Relaxed structures: Fm-3m Rb2SnCl6(110) on Fd-3m Ge(110)

1 cell of Rb2SnCl6(110) on 3 of Ge(110), with [1-10] along [1-1-2]; the film is strained by −2.2% and −2.2% in the plane and +1.9% along its normal. The learned potential PET-MAD placed the film on the substrate, for up to three pairs of terminations. DFT then relaxed up to 6 Å on each side of the interface, with the rest of the substrate held and the rest of the film rigid, and the same atoms of each slab alone.

The interface (36 Cl, 66 Ge, 6 H, 12 Rb and 6 Sn atoms), relaxed in r2SCAN+rVV10:
126
Lattice="4.0008 5.658 0 -8.0016 5.658 0 0 0 60.48" pbc="T T F"
H 0.011 1.942 7.644
H -6 5.136 7.64
H -1.999 5.136 7.64
H 2.002 5.136 7.64
H -3.99 7.6 7.644
H 0.011 7.6 7.644
Ge -3.997 2.852 8.886
Ge 0.004 2.852 8.886
Ge -1.997 4.229 8.886
Ge 2.004 4.229 8.886
Ge -3.997 8.509 8.886
Ge -1.997 9.887 8.886
Ge 0.004 1.418 10.857
Ge -5.998 5.659 10.857
Ge -1.997 5.659 10.857
Ge 2.004 5.659 10.857
Ge -3.997 7.076 10.857
Ge 0.004 7.076 10.857
Ge -3.999 2.829 12.86
Ge 0.002 2.829 12.86
Ge -5.999 4.246 12.859
Ge -1.998 4.246 12.859
Ge 2.003 4.246 12.859
Ge -3.999 8.487 12.86
Ge 0 1.415 14.86
Ge -6.001 5.658 14.86
Ge -2 5.658 14.86
Ge 2 5.658 14.86
Ge -4.001 7.072 14.86
Ge 0 7.072 14.86
Ge -4.001 2.829 16.86
Ge 0 2.829 16.86
Ge -6.001 4.244 16.86
Ge -2 4.244 16.86
Ge 2 4.244 16.86
Ge -4.001 8.487 16.86
Ge 0 1.415 18.861
Ge -6.001 5.658 18.861
Ge -2 5.658 18.861
Ge 2 5.658 18.861
Ge -4.001 7.072 18.861
Ge 0 7.072 18.861
Ge -4.001 2.829 20.861
Ge 0 2.829 20.861
Ge -6.001 4.244 20.861
Ge -2 4.244 20.861
Ge 2 4.244 20.861
Ge -4.001 8.487 20.861
Ge 0 1.415 22.862
Ge -6.001 5.658 22.862
Ge -2 5.658 22.862
Ge 2 5.658 22.862
Ge -4.001 7.072 22.862
Ge 0 7.072 22.862
Ge 2.012 4.208 24.8
Ge -4.019 2.845 24.857
Ge -0.014 2.833 24.87
Ge -6.016 4.267 24.893
Ge -2.015 4.275 24.901
Ge -3.994 8.46 24.894
Ge 2.019 5.655 26.723
Ge -0.012 6.991 26.829
Ge -0.012 1.395 26.861
Ge -2.098 5.649 26.949
Ge -5.975 5.695 26.909
Ge -4.021 7.19 27.008
Ge -3.832 3.103 28.461
Ge -0.119 3.058 28.649
Ge 2.067 4.144 28.602
Ge -2.062 9.7 28.783
Ge -2.025 4.552 29.246
Ge -4.051 8.273 29.291
Cl 1.428 5.676 30.183
Cl 0.324 2.215 30.778
Cl -5.63 5.005 30.797
Sn 3.156 5.887 32.707
Rb -4.866 7.497 32.893
Cl 1.226 7.485 32.914
Rb -0.818 4.605 32.983
Cl 0.307 1.633 34.483
Cl 2.127 4.541 34.64
Cl -3.969 4.742 34.676
Cl -1.972 7.54 34.685
Rb 1.201 7.426 36.337
Cl -0.952 4.69 36.376
Sn -2.932 6.102 36.446
Cl -4.897 7.5 36.527
Rb -2.954 10.357 36.551
Cl -3.882 4.675 38.18
Cl -1.906 7.475 38.18
Cl 0.096 1.815 38.311
Cl 2.118 4.677 38.311
Rb -0.909 4.675 40.052
Sn 3.107 6.075 40.052
Rb -4.88 7.479 40.053
Cl 1.126 7.487 40.05
Cl -2.911 10.322 40.051
Cl 0.094 1.817 41.791
Cl 2.12 4.675 41.791
Cl -3.883 4.677 41.922
Cl -1.904 7.473 41.922
Cl -0.91 4.664 43.662
Sn -2.894 6.075 43.663
Cl -4.876 7.487 43.661
Rb 1.121 7.479 43.664
Rb -2.91 10.333 43.663
Cl -3.882 4.675 45.402
Cl -1.906 7.475 45.402
Cl 0.096 1.815 45.533
Cl 2.118 4.677 45.533
Rb -0.93 4.686 47.285
Sn 3.107 6.075 47.264
Rb -4.859 7.466 47.283
Cl 1.118 7.484 47.264
Cl -2.906 10.325 47.263
Cl 0.089 1.805 49.024
Cl 2.125 4.685 49.024
Cl -3.862 4.704 49.156
Cl -1.923 7.441 49.151
Rb -2.799 10.251 50.737
Rb 1.012 7.56 50.75
Cl -0.892 4.657 50.908
Cl -4.892 7.489 50.9
Sn -2.893 6.074 50.979
Cl -3.915 4.636 52.614
Cl -1.879 7.521 52.612

The strained slab of Fm-3m Rb2SnCl6(110) alone (36 Cl, 12 Rb and 6 Sn atoms), relaxed in r2SCAN+rVV10:
54
Lattice="4.0008 5.658 0 -8.0016 5.658 0 0 0 34.56" pbc="T T F"
Cl 0.145 1.953 6.539
Cl 2.098 4.714 6.538
Sn 3.123 6.162 8.165
Cl 1.124 7.575 8.259
Cl -2.879 10.405 8.254
Rb -0.776 4.675 8.409
Rb -4.98 7.648 8.403
Cl 0.093 1.873 9.996
Cl 2.156 4.79 9.996
Cl -3.863 4.769 10.118
Cl -1.893 7.555 10.118
Rb 1.164 7.549 11.847
Rb -2.918 10.434 11.846
Cl -0.889 4.756 11.876
Sn -2.878 6.162 11.87
Cl -4.867 7.567 11.875
Cl -3.865 4.762 13.603
Cl -1.89 7.562 13.603
Cl 0.113 1.902 13.734
Cl 2.134 4.764 13.734
Rb -0.893 4.762 15.474
Sn 3.124 6.162 15.474
Rb -4.863 7.565 15.476
Cl 1.142 7.574 15.473
Cl -2.894 10.409 15.474
Cl 0.111 1.904 17.214
Cl 2.136 4.762 17.214
Cl -3.867 4.763 17.345
Cl -1.888 7.56 17.345
Cl -0.894 4.751 19.085
Sn -2.877 6.162 19.085
Cl -4.859 7.574 19.084
Rb 1.138 7.565 19.086
Rb -2.893 10.42 19.085
Cl -3.865 4.762 20.825
Cl -1.89 7.562 20.825
Cl 0.113 1.902 20.956
Cl 2.134 4.764 20.956
Rb -0.914 4.773 22.708
Sn 3.124 6.162 22.687
Rb -4.843 7.553 22.706
Cl 1.135 7.571 22.687
Cl -2.89 10.412 22.686
Cl 0.105 1.892 24.447
Cl 2.142 4.772 24.447
Cl -3.846 4.791 24.579
Cl -1.906 7.528 24.574
Rb 1.028 7.646 26.173
Rb -2.783 10.338 26.16
Cl -0.876 4.744 26.331
Cl -4.875 7.576 26.323
Sn -2.877 6.161 26.402
Cl -3.899 4.723 28.037
Cl -1.863 7.608 28.035
